Relaxed structures from a DFT study of an O vacancy near the interface of Al2O3 on 4H-SiC(0001)

They can include metastable forms and reference structures, such as a clean host or a free molecule. Learned potentials proposed many of the starting structures, and made any amorphous part.

A periodic cell (Al50C75H4O80Si75, charge +2), relaxed in HSE06:
284
Lattice="11.0974 0 0 -0.4268 11.0892 0 0.2194 0.2714 24.2736" pbc="T T T"
C 8.181 0.825 0.156
C 10.308 3.087 0.248
C 7.299 3.774 0.221
C 4.275 4.452 0.186
C 6.446 6.705 0.232
C 0.436 8.224 0.192
C 0.057 0.093 0.308
C 1.276 5.247 0.342
C 3.526 7.555 0.265
C 8.666 8.915 0.268
C 5.599 9.704 0.325
C 2.612 10.487 0.291
C 5.179 1.543 0.35
C 2.209 2.337 0.38
C 9.453 5.999 0.426
Si 8.6 2.545 0.831
Si 4.73 6.191 0.823
Si 1.729 7.036 0.807
Si 6.9 8.437 0.843
Si 6.502 0.335 0.898
Si 0.455 1.844 0.901
Si 5.597 3.294 0.881
Si 7.733 5.468 0.92
Si 0.883 9.912 0.894
Si 9.004 10.691 0.88
Si 3.491 1.087 1.012
Si 2.621 4.062 1
Si 9.918 7.714 1.004
Si 3.923 9.241 0.986
Si 10.702 4.759 1.065
C 8.596 2.544 2.744
C 4.744 6.234 2.73
C 1.775 6.987 2.731
C 6.907 8.452 2.739
C 6.477 0.331 2.779
C 3.476 1.073 2.846
C 0.49 1.815 2.784
C 5.604 3.29 2.771
C 2.614 4.04 2.843
C 7.729 5.495 2.791
C 9.89 7.722 2.847
C 3.896 9.223 2.826
C 0.924 9.937 2.778
C 9.022 10.678 2.766
C 10.721 4.758 2.885
Si 1.758 0.571 3.433
Si 9.869 1.318 3.409
Si 6.895 2.057 3.407
Si 9.001 4.256 3.445
Si 6.021 5.011 3.415
Si 3.048 5.772 3.421
Si 8.169 7.222 3.427
Si 5.189 7.96 3.393
Si 2.189 8.703 3.427
Si 10.307 9.456 3.429
Si 7.321 10.18 3.409
Si 3.91 2.808 3.45
Si 0.91 3.524 3.468
Si 0.078 6.496 3.453
Si 4.346 10.935 3.452
C 1.763 0.568 5.312
C 9.872 1.316 5.3
C 6.886 2.05 5.297
C 3.905 2.795 5.324
C 0.915 3.522 5.335
C 9.011 4.263 5.321
C 6.027 5.012 5.299
C 3.048 5.757 5.307
C 0.071 6.488 5.326
C 8.166 7.224 5.307
C 5.183 7.961 5.286
C 2.192 8.697 5.31
C 10.305 9.454 5.308
C 7.315 10.175 5.295
C 4.331 10.923 5.322
Si 6.466 0.32 5.933
Si 3.472 1.065 5.939
Si 0.484 1.797 5.944
Si 8.586 2.539 5.94
Si 5.616 3.287 5.936
Si 2.623 4.027 5.945
Si 10.727 4.758 5.946
Si 7.735 5.502 5.937
Si 4.755 6.243 5.936
Si 9.877 7.724 5.932
Si 6.885 8.454 5.934
Si 3.903 9.192 5.936
Si 0.915 9.931 5.94
Si 9.019 10.678 5.93
Si 1.771 6.978 5.954
C 6.455 0.312 7.809
C 3.472 1.061 7.813
C 0.489 1.792 7.82
C 8.582 2.535 7.82
C 5.619 3.286 7.815
C 2.623 4.019 7.824
C 10.725 4.753 7.823
C 7.744 5.504 7.81
C 4.756 6.24 7.818
C 1.768 6.965 7.83
C 9.875 7.722 7.804
C 6.879 8.451 7.814
C 3.897 9.191 7.824
C 0.918 9.921 7.818
C 9.015 10.675 7.808
Si 8.149 0.805 8.444
Si 5.184 1.555 8.429
Si 2.2 2.292 8.448
Si 10.293 3.019 8.437
Si 4.335 4.513 8.443
Si 9.448 6.002 8.445
Si 8.586 8.946 8.439
Si 10.732 11.149 8.435
Si 7.323 3.794 8.458
Si 1.336 5.239 8.459
Si 6.467 6.724 8.461
Si 3.473 7.465 8.458
Si 0.483 8.194 8.452
Si 5.605 9.678 8.467
Si 2.619 10.43 8.455
C 8.124 0.794 10.337
C 5.184 1.565 10.297
C 10.279 3 10.314
C 4.336 4.502 10.332
C 9.464 6.013 10.315
C 6.472 6.715 10.343
C 0.49 8.179 10.343
C 8.578 8.949 10.313
C 10.734 11.131 10.314
C 2.204 2.293 10.353
C 7.333 3.812 10.368
C 1.332 5.216 10.36
C 3.462 7.456 10.351
C 5.591 9.667 10.372
C 2.617 10.439 10.357
Si 0.48 1.776 10.897
Si 8.563 2.516 10.889
Si 5.632 3.281 10.907
Si 2.632 4.015 10.933
Si 10.694 4.737 10.941
Si 4.769 6.232 10.944
Si 9.863 7.734 10.948
Si 0.913 9.899 10.944
Si 9.005 10.666 10.895
Si 6.41 0.308 10.978
Si 3.494 1.081 10.952
Si 7.793 5.554 11.031
Si 1.757 6.931 10.952
Si 6.881 8.432 10.998
Si 3.881 9.177 10.951
H 0.507 1.724 12.372
H 4.733 6.204 12.436
O 10.578 4.662 12.524
O 9.082 10.734 12.531
O 6.181 0.365 12.614
O 3.638 1.171 12.636
O 8.443 2.452 12.555
O 5.629 3.204 12.578
O 2.786 4.021 12.613
O 1.839 6.877 12.616
O 9.75 7.903 12.602
O 6.918 8.292 12.597
O 3.746 9.268 12.609
O 0.894 9.71 12.593
O 8.006 5.708 12.664
Al 4.053 2.925 13.518
Al 8.12 7.418 13.537
Al 4.239 10.846 13.452
Al 9.346 4.077 13.631
Al 2.022 8.483 13.631
Al 10.149 9.442 13.647
Al 9.56 1.038 13.738
Al 6.904 2.347 13.727
Al 2.549 5.409 13.899
O 10.323 2.605 14.128
O 10.45 11.103 14.423
O 7.958 1.019 14.594
O 5.152 1.976 14.625
O 7.731 3.754 14.579
O 8.71 8.894 14.605
O 2.71 10.114 14.607
O 3.934 4.388 14.698
O 2.859 7.066 14.713
O 0.478 8.77 14.73
Al 1.064 10.994 14.845
O 2.003 1.609 14.921
O 1.271 4.511 14.947
Al 0.701 2.754 15.042
O 9.748 5.199 15.04
O 7.639 6.815 15.245
O 5.108 10.52 15.164
Al 7.959 5.12 15.691
Al 6.691 11.177 15.767
Al 0.128 5.458 15.923
Al 3.783 9.6 16.048
Al 4.747 1.313 16.195
Al 8.166 8.371 16.192
Al 4.448 4.328 16.366
Al 2.799 7.124 16.459
Al 0.358 8.597 16.515
O 10.931 2.333 16.625
O 0.936 6.865 16.59
O 0.555 10.596 16.618
O 6.21 4.352 16.756
O 4.494 7.988 16.788
O 6.392 1.35 16.9
O 2.276 8.843 16.875
O 7.367 9.991 16.878
O 4.039 2.715 17.101
O 9.72 8.458 17.149
O 3.455 11.095 17.057
O 3.244 5.472 17.227
O 8.854 5.019 17.319
Al 0.202 0.878 17.531
O 0.309 4.651 17.581
Al 6.831 2.928 17.672
Al 10.008 3.509 17.715
O 7.288 7.439 17.716
Al 1.902 10.399 17.846
O 8.502 2.588 18.099
Al 5.623 7.778 18.114
Al 1.877 4.946 18.279
Al 8.607 6.431 18.339
O 1.804 1.015 18.38
Al 3.27 1.995 18.514
O 9.618 11.177 18.531
O 0.567 9.095 18.734
Al 7.143 10.3 18.655
Al 9.867 9.055 18.943
O 5.565 9.442 18.855
O 10.618 2.568 19.215
O 2.359 3.425 19.163
Al 9.14 1.431 19.395
O 6.143 3.446 19.359
O 5.212 6.369 19.397
O 9.757 7.23 19.412
O 2.753 10.018 19.363
O 4.613 1.168 19.485
O 7.347 0.779 19.569
Al 4.379 10.481 19.623
O 1.936 6.11 19.651
O 8.193 9.332 19.652
O 8.05 5.536 19.772
Al 6.407 5.099 19.938
Al 1.746 8.693 19.963
Al 0.99 2.759 20.111
Al 3.642 6.377 20.255
Al 5.935 2.034 20.442
O 3.268 7.99 20.657
Al 9.327 6.331 20.915
O 10.223 9.661 21.041
O 1.53 1.32 21.065
O 9.631 1.131 21.208
O 0.569 4.081 21.206
Al 1.383 5.673 21.448
Al 8.48 9.224 21.443
O 4.597 10.181 21.382
Al 11.169 0.246 21.521
O 4.458 2.494 21.637
O 3.287 5.266 21.572
O 11.012 6.88 21.646
O 8.006 7.444 21.643
O 1.435 9.199 21.651
O 7.229 2.335 21.787
O 6.387 5.109 21.785
O 9.181 4.768 22.04
O 7.249 10.41 22.036
Al 3.002 1.411 22.148
Al 3.147 9.247 22.074
Al 8.307 0.989 22.423
Al 7.633 3.929 22.534
Al -0.026 8.574 22.536
Al 3.96 4.005 22.649
Al 6.881 6.605 22.659
Al 5.703 9.96 22.714
Al 10.76 4.18 22.764
O 4.029 8.176 23.14
O 9.3 9.062 23.136
O 2.914 10.94 23.055
O 0.386 0.303 23.169
O 2.619 2.788 23.194
O 1.142 5.26 23.217
H 5.395 1.804 23.529
H 9.743 6.317 23.613

A periodic cell (Al50C75H4O80Si75, charge +2), relaxed in HSE06:
284
Lattice="11.0974 0 0 -0.4268 11.0892 0 0.2194 0.2714 24.2736" pbc="T T T"
C 8.162 0.847 0.148
C 7.268 3.784 0.237
C 4.285 4.496 0.176
C 3.55 7.607 0.227
C 0.401 8.267 0.162
C 0.045 0.168 0.348
C 10.283 3.131 0.272
C 1.244 5.286 0.333
C 6.506 6.772 0.301
C 2.588 10.512 0.256
C 5.165 1.571 0.355
C 2.209 2.383 0.354
C 9.396 6.072 0.38
C 8.597 8.961 0.444
C 5.601 9.736 0.357
Si 8.575 2.566 0.831
Si 4.765 6.234 0.767
Si 1.732 7.077 0.772
Si 6.488 0.364 0.903
Si 0.46 1.906 0.93
Si 5.568 3.321 0.896
Si 0.868 9.966 0.882
Si 8.987 10.757 0.896
Si 3.471 1.122 0.992
Si 2.629 4.101 0.964
Si 7.667 5.439 0.986
Si 6.837 8.499 1.022
Si 3.91 9.287 0.981
Si 10.682 4.787 1.076
Si 9.923 7.782 1.051
C 4.745 6.273 2.711
C 1.77 7.023 2.708
C 6.467 0.363 2.792
C 3.462 1.097 2.835
C 0.485 1.86 2.806
C 8.584 2.568 2.751
C 5.59 3.317 2.784
C 2.606 4.075 2.824
C 7.736 5.513 2.828
C 3.879 9.255 2.827
C 0.906 9.966 2.771
C 9.01 10.71 2.783
C 10.706 4.796 2.889
C 9.887 7.742 2.875
C 6.878 8.49 2.858
Si 1.749 0.603 3.432
Si 9.863 1.351 3.421
Si 6.882 2.086 3.418
Si 3.893 2.836 3.445
Si 6.002 5.04 3.424
Si 3.05 5.801 3.401
Si 5.157 7.985 3.429
Si 2.177 8.736 3.422
Si 10.298 9.491 3.442
Si 0.912 3.563 3.47
Si 8.997 4.27 3.468
Si 0.082 6.523 3.462
Si 8.16 7.246 3.465
Si 7.308 10.226 3.452
Si 4.333 10.966 3.454
C 1.754 0.591 5.311
C 9.864 1.341 5.309
C 6.878 2.077 5.307
C 3.893 2.818 5.322
C 0.91 3.553 5.337
C 9.007 4.283 5.337
C 6.017 5.039 5.307
C 3.041 5.783 5.297
C 0.069 6.511 5.332
C 8.161 7.245 5.333
C 5.163 7.984 5.312
C 2.18 8.722 5.308
C 10.295 9.478 5.316
C 7.308 10.209 5.324
C 4.322 10.948 5.325
Si 6.454 0.349 5.945
Si 3.462 1.089 5.939
Si 0.478 1.823 5.943
Si 5.604 3.311 5.939
Si 2.617 4.055 5.944
Si 4.742 6.266 5.947
Si 9.874 7.746 5.943
Si 6.873 8.48 5.947
Si 3.889 9.219 5.946
Si 0.907 9.955 5.942
Si 9.013 10.705 5.943
Si 8.578 2.561 5.951
Si 10.724 4.782 5.955
Si 7.727 5.52 5.95
Si 1.768 7.001 5.955
C 6.446 0.333 7.817
C 3.464 1.082 7.812
C 0.483 1.812 7.818
C 8.574 2.553 7.828
C 5.609 3.306 7.818
C 2.618 4.042 7.824
C 10.72 4.772 7.827
C 7.735 5.519 7.82
C 4.746 6.257 7.825
C 1.764 6.984 7.832
C 9.871 7.739 7.811
C 6.87 8.471 7.823
C 3.889 9.212 7.83
C 0.912 9.94 7.817
C 9.012 10.694 7.815
Si 8.144 0.821 8.447
Si 5.175 1.576 8.431
Si 2.193 2.313 8.445
Si 10.288 3.036 8.437
Si 4.327 4.531 8.45
Si 9.442 6.016 8.449
Si 8.58 8.963 8.443
Si 10.728 11.168 8.437
Si 7.312 3.809 8.466
Si 1.33 5.258 8.464
Si 6.458 6.742 8.466
Si 3.467 7.485 8.464
Si 0.48 8.213 8.453
Si 5.597 9.699 8.474
Si 2.611 10.449 8.454
C 8.125 0.803 10.335
C 5.176 1.578 10.296
C 2.199 2.307 10.347
C 10.276 3.01 10.31
C 4.329 4.517 10.339
C 9.457 6.021 10.315
C 6.463 6.73 10.343
C 0.487 8.193 10.341
C 8.574 8.959 10.312
C 2.611 10.452 10.35
C 10.731 11.146 10.313
C 7.324 3.819 10.376
C 1.324 5.23 10.366
C 3.459 7.475 10.356
C 5.589 9.688 10.382
Si 3.485 1.09 10.941
Si 0.478 1.789 10.896
Si 8.565 2.522 10.885
Si 5.621 3.291 10.918
Si 2.625 4.027 10.934
Si 10.684 4.744 10.945
Si 4.763 6.248 10.95
Si 9.861 7.74 10.939
Si 0.91 9.914 10.941
Si 9.005 10.672 10.893
Si 6.411 0.332 10.973
Si 7.782 5.564 11.028
Si 1.754 6.945 10.953
Si 6.877 8.445 11
Si 3.878 9.198 10.955
H 0.51 1.738 12.37
H 4.73 6.219 12.441
O 8.456 2.429 12.546
O 10.552 4.644 12.526
O 9.094 10.719 12.53
O 6.204 0.431 12.619
O 3.619 1.167 12.618
O 5.61 3.187 12.589
O 2.777 4.018 12.613
O 1.843 6.889 12.614
O 9.754 7.889 12.588
O 6.915 8.304 12.596
O 3.753 9.298 12.611
O 0.903 9.728 12.587
O 7.976 5.718 12.656
Al 4.029 2.889 13.516
Al 8.106 7.396 13.522
Al 4.254 10.887 13.482
Al 9.342 4.015 13.634
Al 2.058 8.492 13.608
Al 10.151 9.41 13.636
Al 6.896 2.255 13.678
Al 9.566 0.996 13.755
Al 2.555 5.389 13.906
O 10.329 2.562 14.135
O 10.444 11.057 14.447
O 7.71 3.691 14.539
O 7.962 0.967 14.589
O 5.088 1.853 14.594
O 8.717 8.841 14.586
O 2.714 10.098 14.614
O 3.921 4.339 14.705
O 2.9 7.047 14.703
O 0.504 8.74 14.69
Al 1.068 10.965 14.838
O 1.996 1.579 14.911
O 1.263 4.491 14.942
Al 0.707 2.732 15.048
O 9.726 5.153 15.039
O 5.143 10.423 15.137
O 7.611 6.769 15.227
Al 7.904 5.057 15.648
Al 6.697 11.111 15.761
Al 0.11 5.432 15.912
Al 3.806 9.558 16.035
Al 4.731 1.291 16.213
Al 8.168 8.298 16.163
Al 4.423 4.298 16.375
Al 2.829 7.093 16.448
Al 0.407 8.558 16.45
O 10.956 2.323 16.631
O 0.967 6.823 16.562
O 0.559 10.54 16.634
O 6.189 4.306 16.706
O 4.503 7.964 16.821
O 7.404 9.916 16.85
O 6.389 1.304 16.864
O 2.276 8.804 16.878
O 9.771 8.363 17.042
O 3.465 11.045 17.029
O 4.013 2.685 17.104
O 3.229 5.45 17.226
O 8.775 4.897 17.275
Al 0.167 0.832 17.509
Al 6.815 2.882 17.639
O 0.268 4.661 17.589
Al 9.991 3.468 17.702
O 7.305 7.378 17.724
Al 1.929 10.393 17.842
O 8.474 2.568 18.088
Al 5.641 7.744 18.147
Al 1.837 5.001 18.277
O 1.793 0.997 18.371
Al 8.434 6.191 18.353
O 9.485 11.273 18.425
Al 3.254 1.999 18.545
Al 7.319 10.274 18.634
Al 9.915 8.626 18.793
O 0.545 8.951 18.81
O 5.697 9.404 18.882
O 10.57 2.615 19.249
O 2.324 3.462 19.159
O 6.08 3.322 19.277
O 5.212 6.256 19.331
O 9.756 6.905 19.281
O 2.775 9.937 19.331
O 4.598 1.096 19.436
Al 9.106 1.454 19.391
O 7.379 0.706 19.576
O 1.953 6.268 19.645
O 8.426 9.255 19.603
Al 4.431 10.412 19.602
O 7.909 5.4 19.837
Al 1.886 8.46 19.847
Al 6.264 4.931 19.992
Al 0.962 2.77 20.103
Al 3.721 6.372 20.277
Al 5.897 1.961 20.438
O 3.546 8.029 20.554
Al 9.301 6.167 20.862
O 1.505 1.333 21.05
O 9.6 1.093 21.21
O 0.538 4.093 21.203
Al 8.532 9.222 21.389
O 10.276 9.684 21.434
O 4.644 10.234 21.386
Al 1.397 5.647 21.472
Al 11.155 0.317 21.609
O 4.428 2.42 21.584
O 3.245 5.272 21.552
O 10.965 6.801 21.618
O 8.218 7.408 21.572
O 1.555 8.875 21.571
O 5.974 4.655 21.73
O 7.194 2.272 21.79
Al 3.208 9.266 21.973
O 7.249 10.31 22.026
O 9.104 4.726 22.068
Al 2.973 1.447 22.157
Al 8.244 0.943 22.403
Al 7.455 3.947 22.525
Al 4.258 4.089 22.517
Al 0.098 8.453 22.464
Al 5.692 9.771 22.738
Al 10.72 4.146 22.756
O 2.83 10.92 23.01
O 4.135 8.316 23.12
O 0.428 0.581 23.225
O 2.662 2.831 23.191
O 1.085 5.286 23.225
Al 8.121 7.242 23.3
O 8.956 8.813 23.313
H 5.386 1.817 23.534
H 9.958 6.247 23.609

A periodic cell (Al50C75H4O80Si75, charge +1, net moment 1 μB), relaxed in HSE06:
284
Lattice="11.0974 0 0 -0.4268 11.0892 0 0.2194 0.2714 24.2736" pbc="T T T"
C 8.171 0.816 0.149
C 7.296 3.762 0.225
C 4.268 4.442 0.199
C 6.445 6.682 0.224
C 0.434 8.213 0.202
C 0.051 0.091 0.314
C 5.17 1.532 0.347
C 10.301 3.075 0.253
C 3.477 7.529 0.305
C 8.666 8.913 0.271
C 5.592 9.668 0.268
C 2.606 10.481 0.299
C 2.202 2.329 0.389
C 1.264 5.232 0.355
C 9.445 5.99 0.427
Si 8.586 2.533 0.822
Si 4.729 6.187 0.818
Si 1.711 7.019 0.84
Si 6.886 8.415 0.83
Si 6.487 0.298 0.857
Si 0.448 1.839 0.909
Si 5.597 3.282 0.874
Si 7.713 5.466 0.898
Si 0.877 9.905 0.895
Si 8.992 10.687 0.874
Si 3.488 1.078 1.014
Si 2.616 4.054 1.007
Si 9.909 7.705 1
Si 3.926 9.224 0.964
Si 10.687 4.748 1.064
C 8.589 2.533 2.743
C 4.737 6.226 2.735
C 6.904 8.443 2.737
C 6.469 0.313 2.76
C 0.485 1.809 2.793
C 5.598 3.279 2.771
C 7.723 5.486 2.787
C 1.758 6.974 2.756
C 9.882 7.713 2.848
C 3.892 9.215 2.817
C 0.916 9.929 2.782
C 9.017 10.673 2.766
C 3.47 1.066 2.85
C 2.607 4.033 2.851
C 10.711 4.749 2.889
Si 1.752 0.563 3.432
Si 9.861 1.31 3.407
Si 6.887 2.041 3.393
Si 3.906 2.8 3.449
Si 8.989 4.247 3.439
Si 6.018 5.003 3.408
Si 3.043 5.764 3.424
Si 8.16 7.21 3.42
Si 5.185 7.952 3.385
Si 2.185 8.695 3.423
Si 10.299 9.448 3.426
Si 7.314 10.17 3.398
Si 4.343 10.923 3.442
Si 0.903 3.518 3.47
Si 0.065 6.486 3.459
C 1.758 0.561 5.315
C 9.867 1.308 5.301
C 6.88 2.039 5.292
C 3.9 2.787 5.326
C 0.909 3.516 5.34
C 9.004 4.254 5.322
C 6.022 5.003 5.299
C 3.042 5.749 5.313
C 0.061 6.479 5.333
C 8.16 7.216 5.306
C 5.178 7.954 5.285
C 2.187 8.691 5.311
C 10.299 9.446 5.309
C 7.309 10.168 5.291
C 4.326 10.915 5.318
Si 6.461 0.312 5.926
Si 3.468 1.057 5.934
Si 0.478 1.789 5.942
Si 8.579 2.531 5.934
Si 5.612 3.278 5.931
Si 2.618 4.02 5.944
Si 10.719 4.75 5.946
Si 7.729 5.494 5.933
Si 4.751 6.236 5.933
Si 9.869 7.716 5.93
Si 6.88 8.447 5.928
Si 3.899 9.185 5.931
Si 0.909 9.923 5.937
Si 9.012 10.671 5.925
Si 1.765 6.97 5.951
C 6.45 0.305 7.807
C 3.468 1.055 7.813
C 0.484 1.786 7.821
C 8.576 2.528 7.819
C 5.615 3.279 7.813
C 2.619 4.013 7.825
C 10.72 4.746 7.825
C 7.739 5.498 7.809
C 4.752 6.233 7.818
C 1.763 6.959 7.831
C 9.869 7.716 7.805
C 6.875 8.445 7.812
C 3.893 9.184 7.823
C 0.914 9.914 7.817
C 9.011 10.669 7.807
Si 8.144 0.798 8.441
Si 5.181 1.549 8.426
Si 2.196 2.285 8.447
Si 10.288 3.012 8.436
Si 4.331 4.506 8.44
Si 9.443 5.996 8.444
Si 0.478 8.188 8.45
Si 8.581 8.94 8.438
Si 10.727 11.142 8.433
Si 7.318 3.788 8.456
Si 1.332 5.233 8.458
Si 6.463 6.719 8.458
Si 3.469 7.459 8.456
Si 5.601 9.671 8.463
Si 2.615 10.423 8.452
C 8.121 0.789 10.335
C 5.181 1.559 10.296
C 10.275 2.994 10.313
C 4.333 4.497 10.331
C 9.461 6.009 10.313
C 6.469 6.71 10.342
C 0.487 8.173 10.342
C 8.575 8.944 10.313
C 10.73 11.126 10.313
C 2.201 2.287 10.354
C 7.33 3.807 10.367
C 1.33 5.212 10.36
C 3.459 7.451 10.35
C 5.588 9.661 10.37
C 2.614 10.434 10.356
Si 0.477 1.77 10.895
Si 8.559 2.51 10.889
Si 5.63 3.276 10.906
Si 2.629 4.011 10.934
Si 10.691 4.733 10.937
Si 4.766 6.227 10.942
Si 9.86 7.73 10.949
Si 0.91 9.893 10.941
Si 9.001 10.662 10.895
Si 6.406 0.302 10.976
Si 3.493 1.076 10.952
Si 7.79 5.55 11.03
Si 1.755 6.926 10.954
Si 6.878 8.427 10.997
Si 3.878 9.172 10.95
H 0.503 1.718 12.371
H 4.731 6.199 12.433
O 10.577 4.663 12.52
O 9.078 10.733 12.531
O 6.177 0.353 12.61
O 3.639 1.168 12.635
O 8.44 2.446 12.553
O 5.627 3.201 12.578
O 2.785 4.019 12.614
O 1.838 6.876 12.617
O 9.75 7.902 12.602
O 6.917 8.289 12.596
O 3.745 9.262 12.608
O 0.893 9.703 12.587
O 8.006 5.709 12.662
Al 4.049 2.921 13.522
Al 8.121 7.42 13.541
Al 4.239 10.84 13.456
Al 9.35 4.087 13.635
Al 2.022 8.486 13.636
Al 10.154 9.443 13.65
Al 9.56 1.042 13.735
Al 6.907 2.356 13.734
Al 2.552 5.411 13.905
O 10.323 2.61 14.122
O 10.457 11.109 14.411
O 7.96 1.023 14.593
O 5.158 1.979 14.624
O 7.737 3.763 14.574
O 8.713 8.896 14.606
O 2.714 10.123 14.601
O 3.94 4.388 14.697
O 2.864 7.072 14.713
O 0.48 8.777 14.731
O 2.006 1.626 14.903
O 1.27 4.521 14.943
Al 1.069 11.01 14.852
Al 0.699 2.764 15.042
O 9.756 5.205 15.037
O 7.643 6.816 15.242
O 5.117 10.521 15.16
Al 7.962 5.124 15.701
Al 6.695 11.184 15.773
Al 0.133 5.467 15.932
Al 3.789 9.611 16.051
Al 4.76 1.33 16.201
Al 8.17 8.377 16.201
Al 4.459 4.337 16.368
Al 2.803 7.134 16.463
Al 0.361 8.61 16.521
O 10.933 2.34 16.618
O 0.94 6.878 16.585
O 0.557 10.616 16.615
O 6.225 4.356 16.75
O 4.498 8.003 16.793
O 6.405 1.366 16.899
O 2.279 8.858 16.863
O 7.37 9.997 16.879
O 3.453 11.115 17.037
O 4.052 2.725 17.108
O 9.726 8.472 17.148
O 3.251 5.476 17.211
O 8.877 5.035 17.313
Al 0.204 0.896 17.549
O 0.334 4.652 17.578
Al 6.833 2.94 17.7
Al 10.023 3.522 17.72
O 7.291 7.441 17.709
Al 1.911 10.411 17.841
O 8.511 2.618 18.115
Al 5.629 7.798 18.126
Al 1.904 4.937 18.287
Al 8.61 6.434 18.349
O 1.816 1.022 18.377
Al 3.291 1.991 18.525
O 9.61 11.195 18.528
O 0.574 9.116 18.729
Al 7.157 10.317 18.664
O 5.572 9.463 18.86
Al 9.874 9.046 18.957
O 10.645 2.569 19.2
O 2.379 3.416 19.164
O 2.771 10.032 19.346
Al 9.147 1.448 19.409
O 6.129 3.478 19.369
O 5.203 6.402 19.394
O 9.789 7.214 19.399
O 4.632 1.173 19.497
O 7.365 0.799 19.563
O 1.966 6.083 19.648
O 8.197 9.315 19.635
Al 4.392 10.48 19.675
O 8.051 5.542 19.77
Al 6.402 5.137 19.966
Al 1.73 8.757 19.992
Al 1.006 2.761 20.116
Al 3.645 6.412 20.282
Al 5.927 2.072 20.473
O 3.204 8.006 20.689
Al 9.36 6.326 20.926
O 10.217 9.675 21.017
O 1.538 1.323 21.062
O 9.642 1.166 21.212
O 0.594 4.082 21.207
Al 8.49 9.227 21.44
O 4.583 10.171 21.418
Al 11.169 0.251 21.532
Al 1.405 5.68 21.457
O 4.446 2.515 21.643
O 3.295 5.284 21.589
O -0.024 6.906 21.63
O 8.146 7.438 21.663
O 1.41 9.303 21.66
O 7.229 2.403 21.786
O 6.379 5.217 21.79
O 9.219 4.761 22.024
O 7.281 10.442 22
Al 3.123 9.286 22.125
Al 2.994 1.422 22.163
Al 8.282 1.016 22.41
Al 7.616 4.038 22.535
Al 6.713 6.905 22.548
Al -0.016 8.578 22.542
Al 5.805 9.672 22.617
Al 3.959 4.019 22.661
Al 10.77 4.158 22.762
O 9.33 9.111 23.142
O 2.883 10.965 23.073
O 0.395 0.362 23.177
O 2.611 2.799 23.205
O 1.137 5.252 23.227
O 3.85 8.107 23.172
H 5.375 1.786 23.528
H 9.722 6.305 23.614
